Relaxed structures from a DFT study of C on O's site next to Mg on Si's site in SiO2 (P3221)

They can include metastable forms, forms that only their symmetry keeps from distorting, and reference structures, such as a clean host or a free molecule. Many lattices were held, and may come from another functional. Learned potentials proposed many of the starting structures, and made any amorphous part.

A supercell with the defect (1 C, 1 Mg, 95 O and 47 Si atoms, charge -1, net moment 1 μB), relaxed in HSE06:
144
Lattice="-12.2981 4.2602 0 -2.4596 -12.7805 0 7.3788 4.2602 10.8321" pbc="T T T"
Si -6.041 -10.492 0.013
Si -8.459 -6.306 0.035
Si -11.051 -2.075 0.009
Si -6.105 -2.047 -0.001
Si -1.182 -1.947 0
O -6.958 -6.023 0.575
O -2.201 -5.985 0.63
O -4.609 -10.334 0.705
O -9.633 -1.804 0.712
O -4.704 -1.708 0.713
O -12.041 2.547 0.668
O -7.178 2.654 0.664
O -11.513 -5.743 0.774
Mg -13.34 -5.464 0.81
O -4.577 -6.89 1.11
O -12.101 -2.627 1.115
O -7.153 -2.564 1.108
O -9.595 1.751 1.104
O -4.704 1.858 1.096
O -2.218 -2.392 1.153
O -9.271 -6.899 1.297
O -2.143 -10.958 1.682
Si -6.012 -6.572 1.761
Si -1.234 -6.561 1.772
Si -8.571 -2.297 1.819
Si -3.666 -2.236 1.827
Si -11.026 2.011 1.795
Si -6.141 2.103 1.774
Si -10.767 -6.565 1.866
Si -3.665 -10.788 1.961
O -1.8 -8.004 2.321
O -11.484 -7.938 2.381
O -6.585 -7.915 2.435
O -4.108 -3.676 2.403
O 0.723 -3.65 2.396
O -6.651 0.699 2.385
O -9.065 -3.664 2.507
O -1.874 0.624 2.519
O -5.915 -5.462 2.932
O -1.124 -5.478 2.948
O -8.436 -1.142 2.932
O 1.398 -1.173 2.982
O -6.031 3.168 2.982
O -3.835 -9.591 3.093
O -3.656 -1.196 3.056
O -10.655 -5.678 3.235
Si -0.201 -4.296 3.547
Si -2.713 -8.563 3.599
Si -7.524 -8.488 3.614
Si -5.031 -4.289 3.579
Si -7.504 0.006 3.568
Si -9.946 4.258 3.561
Si -9.94 -4.328 3.69
Si -2.736 -0.031 3.686
O -11.066 -3.264 4.173
O -1.161 -3.168 4.175
O -5.984 -3.147 4.192
O -8.406 -7.315 4.275
O -3.468 -7.322 4.286
O -8.446 1.092 4.286
O 1.434 1.075 4.326
O -3.682 1.075 4.368
O -1.681 -9.193 4.667
O 0.731 -4.951 4.684
O -6.511 -0.633 4.668
O -8.976 3.628 4.693
O -4.115 -4.86 4.781
O -1.754 -0.668 4.8
O -4.139 3.639 4.767
O -8.947 -4.764 4.895
Si 1.227 -6.357 5.292
Si -1.201 -2.069 5.358
Si -6.058 -2.021 5.35
Si -8.502 2.268 5.39
Si 1.311 2.253 5.404
Si -8.504 -6.216 5.453
Si -3.599 -6.225 5.461
Si -3.647 2.268 5.45
O -9.559 -1.927 5.778
O 0.286 -1.855 5.926
O -4.623 -1.812 6.049
O -7.053 2.527 6.038
O -2.165 2.46 6.047
O -7.053 -6.034 6.111
O -2.156 -5.964 6.122
O 2.74 2.553 6.087
O 0.29 -6.784 6.531
O -2.161 -2.602 6.534
O -7.12 -2.497 6.463
O -4.61 -6.728 6.617
O 2.766 -2.433 6.552
O 0.295 1.828 6.588
O -7.088 6.055 6.573
O -4.605 1.855 6.672
Si -8.611 -2.267 7.032
Si 1.28 -2.238 7.131
Si -1.128 -6.508 7.24
Si -3.595 -2.288 7.203
Si -6.099 2.029 7.242
Si -1.163 2.041 7.238
Si 3.756 2.033 7.225
Si -6.06 -6.484 7.291
O 3.197 -7.853 7.804
O 0.81 -3.601 7.84
O -6.614 0.635 7.809
O -1.655 -7.885 7.882
O -4.099 -3.638 7.907
O 3.263 0.639 7.863
O 3.598 -5.237 7.987
O -1.596 0.676 7.966
O -4.112 4.921 7.966
O 1.256 -1.034 8.205
O -3.443 -1.125 8.297
O -1.154 3.231 8.335
O -0.985 -5.417 8.411
O -6.039 -5.324 8.404
O 3.828 3.146 8.391
O -6.061 3.167 8.391
Si -7.447 -0.342 8.822
Si 2.311 -8.473 8.998
Si -0.071 -4.245 9.026
Si -5.189 -4.088 9.023
Si 2.323 -0.089 8.953
Si -0.177 4.311 9.023
Si -2.556 -0.034 9.062
Si -5.097 4.264 9.067
O -6.21 -2.88 9.287
O 1.377 -7.356 9.681
O -1.039 -3.141 9.678
C -6.425 -1.545 9.659
O -3.534 1.089 9.679
O -6.027 5.398 9.729
O -1.04 5.516 9.66
O 1.502 1.028 9.768
O 4.169 -3.562 9.899
O 3.245 -1.014 9.894
O 0.718 3.558 10.138
O 5.733 3.675 10.124
O -4.329 -4.762 10.24
O 0.91 -4.83 10.163
O -1.638 -0.676 10.222
O -4.199 3.573 10.218
Si 3.822 -2.25 10.747
Si -1.239 6.644 10.814
